Relaxed structures: Fm-3m MgS(100) on R-3m TlBiS2(10-11)

9 cells of MgS(100) on 4 of TlBiS2(10-11), with [01-3] along [1-210]; the film is strained by +3.4% and −2.2% in the plane and −0.2% along its normal. The learned potential PET-MAD placed the film on the substrate, for up to three pairs of terminations. DFT then relaxed up to 6 Å on each side of the interface, with the rest of the substrate held and the rest of the film rigid, and the same atoms of each slab alone.

The interface (28 Bi, 63 Mg, 119 S and 28 Tl atoms), relaxed in r2SCAN+rVV10:
238
Lattice="-8.201 0 0 4.1005 -14.8914 0 0 0 56" pbc="T T F"
Tl -4.134 -11.144 6.974
Tl -6.184 -3.699 6.974
S -2.139 -9.173 7.894
S 2.14 -9.165 7.893
S -4.189 -1.728 7.894
S 0.09 -1.72 7.893
Bi -4.106 -7.581 8.709
Bi -6.156 -0.135 8.709
Bi -0.034 -7.529 8.772
Bi -2.085 -0.083 8.772
S -4.181 -13.065 9.596
S 0.088 -13.12 9.622
S -1.962 -5.674 9.622
S -6.232 -5.619 9.596
Tl -1.993 -10.899 10.36
Tl 2.016 -10.869 10.415
Tl -4.043 -3.454 10.36
Tl -0.034 -3.424 10.415
S -4.089 -8.488 11.169
S -0.008 -8.497 11.173
S -2.058 -1.052 11.173
S -6.139 -1.042 11.169
Bi -4.097 -14.159 12.144
Bi -0.001 -14.19 12.114
Bi -6.147 -6.713 12.144
Bi -2.051 -6.744 12.114
S -2.05 -12.536 13.114
S 2.05 -12.536 13.114
S -4.101 -5.09 13.114
S 0 -5.09 13.114
Tl -4.101 -10.268 13.948
Tl 0 -10.268 13.948
Tl -6.151 -2.823 13.948
Tl -2.05 -2.823 13.948
S -2.05 -8.001 14.782
S 2.05 -8.001 14.782
S -4.101 -0.555 14.782
S 0 -0.555 14.782
Bi -2.05 -13.709 15.701
Bi 2.05 -13.709 15.701
Bi -4.101 -6.263 15.701
Bi 0 -6.263 15.701
S -4.101 -11.971 16.62
S 0 -11.971 16.62
S -6.151 -4.526 16.62
S -2.05 -4.526 16.62
Tl -2.05 -9.704 17.454
Tl 2.05 -9.704 17.454
Tl -4.101 -2.258 17.454
Tl 0 -2.258 17.454
S -2.05 -14.882 18.288
S 2.05 -14.882 18.288
S -4.101 -7.437 18.288
S 0 -7.437 18.288
Bi -4.101 -13.144 19.207
Bi 0 -13.144 19.207
Bi -6.151 -5.699 19.207
Bi -2.05 -5.699 19.207
S -2.05 -11.407 20.126
S 2.05 -11.407 20.126
S -4.101 -3.961 20.126
S 0 -3.961 20.126
Tl -4.101 -9.139 20.96
Tl 0 -9.139 20.96
Tl -6.151 -1.694 20.96
Tl -2.05 -1.694 20.96
S -4.101 -14.318 21.794
S 0 -14.318 21.794
S -6.151 -6.872 21.794
S -2.05 -6.872 21.794
Bi -2.05 -12.58 22.713
Bi 2.05 -12.58 22.713
Bi -4.101 -5.134 22.713
Bi 0 -5.134 22.713
S -4.1 -10.842 23.632
S 0 -10.842 23.632
S -6.151 -3.396 23.632
S -2.05 -3.396 23.632
Tl -2.05 -8.575 24.466
Tl 2.05 -8.575 24.466
Tl -4.101 -1.129 24.466
Tl 0 -1.129 24.466
S -2.05 -13.753 25.3
S 2.05 -13.753 25.3
S -4.101 -6.307 25.3
S 0 -6.307 25.3
Bi -2.023 -4.614 26.197
Bi -4.119 -12.107 26.292
Bi -0.067 -12.094 26.274
Bi -6.09 -4.67 26.332
S 2.051 -10.432 27.297
S 0.026 -2.925 27.308
S -2.122 -10.381 27.365
S -4.06 -2.978 27.377
Tl 0.118 -8.06 27.909
Tl -2.049 -0.562 27.94
Tl -4.185 -8.057 27.995
Tl -6.202 -0.567 28.155
S -0.199 -13.204 28.652
S -6.055 -5.896 28.708
S -1.772 -5.782 28.683
S -4.256 -13.212 28.845
Bi 0.043 -4.151 29.628
Bi 2.063 -11.575 29.674
Bi -2.097 -11.174 29.87
Bi -4.022 -3.977 29.9
S -4.396 -9.89 30.594
S -0.439 -9.23 30.55
S -1.851 -2.712 30.726
S -5.464 -1.996 30.721
Tl -2.569 -7.422 30.937
Tl -3.408 -0.071 30.973
S -4.565 -12.802 33.337
Mg -5.162 -10.272 33.34
Mg -0.219 -8.742 33.293
S -0.95 -6.159 33.281
S -4.195 -4.556 33.271
Mg -1.69 -3.617 33.332
S -1.417 -14.419 33.377
S 0.437 -11.222 33.364
S -5.96 -7.818 33.368
S 0.773 -2.894 33.443
Mg -4.999 -2.089 33.365
S -2.71 -9.485 33.516
Mg -2.067 -11.979 33.638
Mg -6.686 -5.363 33.571
S -2.348 -1.128 33.563
Mg -8.031 -0.388 33.575
Mg 1.164 -13.562 33.7
Mg -3.554 -7.008 33.66
Mg -1.411 -14.471 36.012
Mg -4.589 -12.775 36.006
Mg 0.445 -11.106 35.996
S -5.271 -10.315 35.998
Mg -2.756 -9.481 36.043
S -0.264 -8.646 35.997
Mg -6.003 -7.865 35.986
Mg -0.957 -6.178 35.978
Mg -4.148 -4.492 36.006
S -1.677 -3.72 36
Mg -7.378 -2.878 36.006
S -4.865 -2.054 35.998
S 1.094 -13.601 36.125
S -2.083 -11.981 36.089
S -3.465 -6.978 36.083
S -6.653 -5.359 36.053
Mg -2.359 -1.23 36.063
S -8.018 -0.37 36.067
S -1.417 -14.448 38.626
Mg 1.089 -13.621 38.626
S -4.606 -12.794 38.626
Mg -2.1 -11.966 38.626
S 0.406 -11.139 38.626
Mg -5.29 -10.312 38.626
S -2.784 -9.484 38.626
Mg -0.278 -8.657 38.626
S -5.973 -7.83 38.626
Mg -3.467 -7.003 38.626
S -0.961 -6.175 38.626
Mg -6.657 -5.348 38.626
S -4.151 -4.521 38.626
Mg -1.645 -3.693 38.626
S -7.34 -2.866 38.626
Mg -4.834 -2.039 38.626
S -2.328 -1.211 38.626
Mg -8.023 -0.384 38.626
Mg -1.417 -14.448 41.212
S 1.089 -13.621 41.212
Mg -4.606 -12.794 41.212
S -2.1 -11.966 41.212
Mg 0.406 -11.139 41.212
S -5.29 -10.312 41.212
Mg -2.784 -9.484 41.212
S -0.278 -8.657 41.212
Mg -5.973 -7.83 41.212
S -3.467 -7.003 41.212
Mg -0.961 -6.175 41.212
S -6.657 -5.348 41.212
Mg -4.151 -4.521 41.212
S -1.645 -3.693 41.212
Mg -7.34 -2.866 41.212
S -4.834 -2.039 41.212
Mg -2.328 -1.211 41.212
S -8.023 -0.384 41.212
S -1.417 -14.448 43.798
Mg 1.089 -13.621 43.798
S -4.606 -12.794 43.798
Mg -2.1 -11.966 43.798
S 0.406 -11.139 43.798
Mg -5.29 -10.312 43.798
S -2.784 -9.484 43.798
Mg -0.278 -8.657 43.798
S -5.973 -7.83 43.798
Mg -3.467 -7.003 43.798
S -0.961 -6.175 43.798
Mg -6.657 -5.348 43.798
S -4.151 -4.521 43.798
Mg -1.645 -3.693 43.798
S -7.34 -2.866 43.798
Mg -4.834 -2.039 43.798
S -2.328 -1.211 43.798
Mg -8.023 -0.384 43.798
Mg -1.415 -14.446 46.43
S 1.088 -13.622 46.352
Mg -4.604 -12.792 46.43
S -2.102 -11.967 46.352
Mg 0.408 -11.137 46.43
S -5.291 -10.312 46.352
Mg -2.782 -9.482 46.43
S -0.279 -8.658 46.352
Mg -5.971 -7.828 46.43
S -3.468 -7.003 46.352
Mg -0.959 -6.173 46.43
S -6.658 -5.349 46.352
Mg -4.149 -4.519 46.43
S -1.646 -3.694 46.352
Mg -7.338 -2.864 46.43
S -4.835 -2.039 46.352
Mg -2.326 -1.209 46.43
S -8.025 -0.385 46.352
Mg 1.088 -13.617 48.852
Mg -2.102 -11.963 48.852
Mg -5.291 -10.308 48.852
Mg -0.279 -8.653 48.852
Mg -3.469 -6.999 48.852
Mg -6.658 -5.344 48.852
Mg -1.646 -3.69 48.852
Mg -4.835 -2.035 48.852
Mg -8.025 -0.38 48.852
S -1.418 -14.448 49.033
S -4.607 -12.793 49.033
S 0.404 -11.139 49.033
S -2.785 -9.484 49.033
S -5.974 -7.83 49.033
S -0.963 -6.175 49.033
S -4.152 -4.52 49.033
S -7.341 -2.866 49.033
S -2.329 -1.211 49.033

The strained slab of Fm-3m MgS(100) alone (63 Mg and 63 S atoms), relaxed in r2SCAN+rVV10:
126
Lattice="-8.201 0 0 4.1005 -14.8914 0 0 0 28.8" pbc="T T F"
S -1.42 -14.453 6.566
S -4.609 -12.798 6.566
S 0.403 -11.143 6.566
S -2.786 -9.489 6.566
S -5.976 -7.834 6.566
S -0.964 -6.179 6.566
S -4.153 -4.525 6.566
S -7.342 -2.87 6.566
S -2.331 -1.216 6.566
Mg 1.086 -13.624 6.751
Mg -2.103 -11.97 6.751
Mg -5.292 -10.315 6.751
Mg -0.281 -8.661 6.751
Mg -3.47 -7.006 6.751
Mg -6.659 -5.351 6.751
Mg -1.647 -3.697 6.751
Mg -4.837 -2.042 6.751
Mg -8.026 -0.388 6.751
Mg -1.418 -14.452 9.182
S 1.087 -13.625 9.247
Mg -4.608 -12.798 9.182
S -2.102 -11.971 9.247
Mg 0.404 -11.143 9.182
S -5.291 -10.316 9.247
Mg -2.785 -9.489 9.182
S -0.279 -8.662 9.247
Mg -5.974 -7.834 9.182
S -3.469 -7.007 9.247
Mg -0.963 -6.179 9.182
S -6.658 -5.352 9.247
Mg -4.152 -4.525 9.182
S -1.646 -3.698 9.247
Mg -7.341 -2.87 9.182
S -4.836 -2.043 9.247
Mg -2.33 -1.216 9.182
S -8.025 -0.389 9.247
S -1.417 -14.453 11.814
Mg 1.089 -13.625 11.814
S -4.606 -12.798 11.814
Mg -2.1 -11.971 11.814
S 0.405 -11.143 11.814
Mg -5.29 -10.316 11.814
S -2.784 -9.489 11.814
Mg -0.278 -8.662 11.814
S -5.973 -7.834 11.814
Mg -3.467 -7.007 11.814
S -0.961 -6.18 11.814
Mg -6.657 -5.352 11.814
S -4.151 -4.525 11.814
Mg -1.645 -3.698 11.814
S -7.34 -2.87 11.814
Mg -4.834 -2.043 11.814
S -2.328 -1.216 11.814
Mg -8.024 -0.389 11.814
Mg -1.417 -14.453 14.4
S 1.089 -13.625 14.4
Mg -4.606 -12.798 14.4
S -2.1 -11.971 14.4
Mg 0.405 -11.143 14.4
S -5.29 -10.316 14.4
Mg -2.784 -9.489 14.4
S -0.278 -8.662 14.4
Mg -5.973 -7.834 14.4
S -3.467 -7.007 14.4
Mg -0.961 -6.18 14.4
S -6.657 -5.352 14.4
Mg -4.151 -4.525 14.4
S -1.645 -3.698 14.4
Mg -7.34 -2.87 14.4
S -4.834 -2.043 14.4
Mg -2.328 -1.216 14.4
S -8.024 -0.389 14.4
S -1.417 -14.453 16.986
Mg 1.089 -13.625 16.986
S -4.606 -12.798 16.986
Mg -2.1 -11.971 16.986
S 0.405 -11.143 16.986
Mg -5.29 -10.316 16.986
S -2.784 -9.489 16.986
Mg -0.278 -8.662 16.986
S -5.973 -7.834 16.986
Mg -3.467 -7.007 16.986
S -0.961 -6.18 16.986
Mg -6.657 -5.352 16.986
S -4.151 -4.525 16.986
Mg -1.645 -3.698 16.986
S -7.34 -2.87 16.986
Mg -4.834 -2.043 16.986
S -2.328 -1.216 16.986
Mg -8.024 -0.389 16.986
S 1.088 -13.626 19.541
S -2.102 -11.972 19.541
S -5.291 -10.317 19.541
S -0.279 -8.662 19.541
S -3.469 -7.008 19.541
S -6.658 -5.353 19.541
S -1.646 -3.699 19.541
S -4.835 -2.044 19.541
S -8.025 -0.389 19.541
Mg -1.415 -14.451 19.618
Mg -4.604 -12.796 19.618
Mg 0.408 -11.142 19.618
Mg -2.782 -9.487 19.618
Mg -5.971 -7.832 19.618
Mg -0.959 -6.178 19.618
Mg -4.149 -4.523 19.618
Mg -7.338 -2.868 19.618
Mg -2.326 -1.214 19.618
Mg 1.087 -13.622 22.04
Mg -2.102 -11.967 22.04
Mg -5.291 -10.312 22.04
Mg -0.279 -8.658 22.04
Mg -3.469 -7.003 22.04
Mg -6.658 -5.349 22.04
Mg -1.646 -3.694 22.04
Mg -4.835 -2.039 22.04
Mg -8.025 -0.385 22.04
S -1.418 -14.452 22.221
S -4.607 -12.798 22.221
S 0.404 -11.143 22.221
S -2.785 -9.489 22.221
S -5.974 -7.834 22.221
S -0.963 -6.179 22.221
S -4.152 -4.525 22.221
S -7.341 -2.87 22.221
S -2.329 -1.216 22.221

The interface (28 Bi, 63 Mg, 119 S and 28 Tl atoms), relaxed in r2SCAN+rVV10:
238
Lattice="-8.201 0 0 4.1005 -14.8914 0 0 0 56" pbc="T T F"
Bi 2.002 -14.711 7.041
Bi -0.049 -7.266 7.041
S -4.194 -13.306 7.638
S -6.244 -5.86 7.638
S 0.086 -13.207 7.659
S -1.964 -5.761 7.659
Tl -2.194 -10.909 8.322
Tl -4.244 -3.463 8.322
Tl 2.099 -11.046 8.503
Tl 0.049 -3.6 8.503
S -0.064 -8.657 9.241
S -2.114 -1.212 9.241
S -4.073 -8.656 9.461
S -6.123 -1.21 9.461
Bi -4.016 -14.358 10.212
Bi -0.104 -14.349 10.217
Bi -6.067 -6.912 10.212
Bi -2.154 -6.904 10.217
S -2.09 -12.546 11.022
S -4.14 -5.1 11.022
S 2.076 -12.55 11.151
S 0.026 -5.104 11.151
Tl -4.107 -10.258 12.009
Tl 0.039 -10.347 12.009
Tl -2.011 -2.901 12.009
Tl -6.158 -2.812 12.009
S -2.05 -8.001 12.832
S 2.05 -8.001 12.832
S -4.101 -0.555 12.832
S 0 -0.555 12.832
Bi -2.05 -13.709 13.752
Bi 2.05 -13.709 13.752
Bi -4.101 -6.263 13.752
Bi 0 -6.263 13.752
S -4.101 -11.971 14.671
S 0 -11.971 14.671
S -6.151 -4.526 14.671
S -2.05 -4.526 14.671
Tl -2.05 -9.704 15.505
Tl 2.05 -9.704 15.505
Tl -4.101 -2.258 15.505
Tl 0 -2.258 15.505
S -2.05 -14.882 16.338
S 2.05 -14.882 16.338
S -4.101 -7.437 16.338
S 0 -7.437 16.338
Bi -4.101 -13.144 17.258
Bi 0 -13.144 17.258
Bi -6.151 -5.699 17.258
Bi -2.05 -5.699 17.258
S -2.05 -11.407 18.177
S 2.05 -11.407 18.177
S -4.101 -3.961 18.177
S 0 -3.961 18.177
Tl -4.101 -9.139 19.011
Tl 0 -9.139 19.011
Tl -6.151 -1.694 19.011
Tl -2.05 -1.694 19.011
S -4.101 -14.318 19.845
S 0 -14.318 19.845
S -6.151 -6.872 19.845
S -2.05 -6.872 19.845
Bi -2.05 -12.58 20.764
Bi 2.05 -12.58 20.764
Bi -4.101 -5.134 20.764
Bi 0 -5.134 20.764
S -4.1 -10.842 21.683
S 0 -10.842 21.683
S -6.151 -3.396 21.683
S -2.05 -3.396 21.683
Tl -2.05 -8.575 22.517
Tl 2.05 -8.575 22.517
Tl -4.101 -1.129 22.517
Tl 0 -1.129 22.517
S -2.05 -13.753 23.351
S 2.05 -13.753 23.351
S -4.101 -6.307 23.351
S 0 -6.307 23.351
Bi -4.101 -12.015 24.27
Bi 0 -12.015 24.27
Bi -6.151 -4.57 24.27
Bi -2.05 -4.57 24.27
S -2.05 -10.278 25.189
S 2.05 -10.278 25.189
S -4.101 -2.832 25.189
S 0 -2.832 25.189
Tl 0.01 -7.964 26.039
Tl -4.178 -7.872 25.968
Tl -1.995 -0.553 26.032
Tl -6.182 -0.479 26.029
S -4.082 -13.164 26.935
S -6.182 -5.676 26.851
S 0.073 -13.171 26.957
S -2.076 -5.697 26.979
Bi -1.865 -11.456 27.673
Bi -4.114 -3.954 27.706
Bi 2.065 -11.192 27.831
Bi -0.191 -3.861 27.806
S -0.008 -9.61 28.529
S -4.035 -9.455 28.507
S -2.137 -2.158 28.561
S -6.148 -2.172 28.779
Tl 3.99 -14.549 29.667
Tl -1.976 -7.281 29.66
Tl -3.997 -0.041 29.711
Tl 1.877 -7.849 30.147
S -1.887 -12.629 30.265
S -4.45 -5.497 30.366
S -0.248 -4.918 30.406
S 2.498 -11.709 30.704
Bi -3.432 -10.659 30.827
Bi -6.23 -3.767 30.897
Mg -4.363 -6.09 33.233
Mg -1.175 -4.48 33.202
Mg 2.282 -11.165 33.27
S -0.167 -10.243 33.309
S -5.096 -8.625 33.259
S -1.886 -6.966 33.27
S -0.511 -2 33.317
S -5.581 -0.328 33.298
S 1.693 -13.675 33.377
Mg -0.83 -12.748 33.351
S 1.336 -5.334 33.438
S -3.735 -3.58 33.368
Mg -3.997 -14.424 33.527
S -3.32 -11.943 33.471
Mg 0.589 -7.8 33.523
Mg -3.043 -1.187 33.549
Mg -2.585 -9.38 33.609
Mg -6.23 -2.721 33.679
Mg 1.702 -13.569 35.941
S 2.39 -11.085 35.942
Mg -0.086 -10.287 35.931
Mg -5.115 -8.609 35.924
Mg -1.93 -6.911 35.932
S -4.406 -6.144 35.944
S -1.208 -4.479 35.938
Mg -3.695 -3.682 35.942
Mg -0.564 -2.013 35.949
S -3.972 -14.416 36.018
S -0.796 -12.741 35.969
Mg -3.315 -11.912 36.007
S -2.608 -9.415 36.041
S 0.585 -7.795 36.004
Mg 1.296 -5.309 35.984
S -3.063 -1.175 36.035
Mg -5.559 -0.305 35.955
S -6.237 -2.804 36.073
Mg -3.969 -14.402 38.573
S 1.727 -13.575 38.573
Mg -0.779 -12.747 38.573
S -3.285 -11.92 38.573
Mg 2.41 -11.093 38.573
S -0.096 -10.265 38.573
Mg -2.602 -9.438 38.573
S -5.108 -8.611 38.573
Mg 0.588 -7.784 38.573
S -1.918 -6.956 38.573
Mg -4.424 -6.129 38.573
S 1.271 -5.302 38.573
Mg -1.235 -4.474 38.573
S -3.741 -3.647 38.573
Mg -6.247 -2.82 38.573
S -0.551 -1.992 38.573
Mg -3.057 -1.165 38.573
S -5.563 -0.338 38.573
S -3.969 -14.402 41.159
Mg 1.727 -13.575 41.159
S -0.779 -12.747 41.159
Mg -3.285 -11.92 41.159
S 2.41 -11.093 41.159
Mg -0.096 -10.265 41.159
S -2.602 -9.438 41.159
Mg -5.108 -8.611 41.159
S 0.588 -7.784 41.159
Mg -1.918 -6.956 41.159
S -4.424 -6.129 41.159
Mg 1.271 -5.302 41.159
S -1.235 -4.474 41.159
Mg -3.741 -3.647 41.159
S -6.247 -2.82 41.159
Mg -0.551 -1.992 41.159
S -3.057 -1.165 41.159
Mg -5.563 -0.338 41.159
Mg -3.969 -14.402 43.745
S 1.727 -13.575 43.745
Mg -0.779 -12.747 43.745
S -3.285 -11.92 43.745
Mg 2.41 -11.093 43.745
S -0.096 -10.265 43.745
Mg -2.602 -9.438 43.745
S -5.108 -8.611 43.745
Mg 0.588 -7.784 43.745
S -1.918 -6.956 43.745
Mg -4.424 -6.129 43.745
S 1.271 -5.302 43.745
Mg -1.235 -4.474 43.745
S -3.741 -3.647 43.745
Mg -6.247 -2.82 43.745
S -0.551 -1.992 43.745
Mg -3.057 -1.165 43.745
S -5.563 -0.338 43.745
S -3.97 -14.401 46.299
S -0.78 -12.746 46.299
S 2.409 -11.092 46.299
S -2.603 -9.437 46.299
S 0.586 -7.783 46.299
S -4.425 -6.128 46.299
S -1.236 -4.473 46.299
S -6.248 -2.819 46.299
S -3.058 -1.164 46.299
Mg 1.729 -13.577 46.377
Mg -3.283 -11.922 46.377
Mg -0.094 -10.267 46.377
Mg -5.106 -8.613 46.377
Mg -1.916 -6.958 46.377
Mg 1.273 -5.304 46.377
Mg -3.739 -3.649 46.377
Mg -0.549 -1.994 46.377
Mg -5.561 -0.34 46.377
Mg -3.97 -14.406 48.799
Mg -0.781 -12.751 48.799
Mg 2.409 -11.096 48.799
Mg -2.603 -9.442 48.799
Mg 0.586 -7.787 48.799
Mg -4.426 -6.133 48.799
Mg -1.236 -4.478 48.799
Mg -6.248 -2.823 48.799
Mg -3.059 -1.169 48.799
S 1.726 -13.575 48.98
S -3.286 -11.92 48.98
S -0.097 -10.266 48.98
S -5.109 -8.611 48.98
S -1.919 -6.956 48.98
S 1.27 -5.302 48.98
S -3.742 -3.647 48.98
S -0.553 -1.993 48.98
S -5.564 -0.338 48.98
